Relaxed structures: AgIn2 with Pt on 4 of 8 Ag sites and Al on 5 of 16 In sites

The cell and atoms relaxed within their starting symmetry. The learned potential PET-MAD chose the sites of any additives.

The crystal (Ag4Al5In11Pt4), relaxed in r2SCAN:
24
Lattice="8.5627 -0.142 -0.0849 -3.5565 7.8014 0.0782 -3.4414 -3.2208 7.2798" pbc="T T T"
In 6.043 2.544 0.017
In -0.883 5.17 0.08
Al 4.507 5.312 0.424
Ag 7.557 0.186 0.858
Ag 1.889 4.672 1.011
Al 4.868 -0.462 1.298
In 1.723 -0.167 1.696
In 3.322 2.335 1.726
In -0.014 2.711 2.594
Pt 5.838 1.42 2.67
Pt 0.055 5.653 2.824
In -2.671 4.519 2.891
In -1.016 -0.63 3.694
Al 2.237 4.779 3.86
Al 4.492 -0.188 4.089
Ag 4.065 2.655 4.445
Ag 1.822 -0.849 4.477
Al 1.402 1.823 4.917
In -1.789 2.057 5.383
In -0.289 4.584 5.457
In 0.024 -2.723 6.188
Pt 2.32 3.78 6.253
Pt 0.055 0.199 6.355
In -2.655 -0.98 6.542
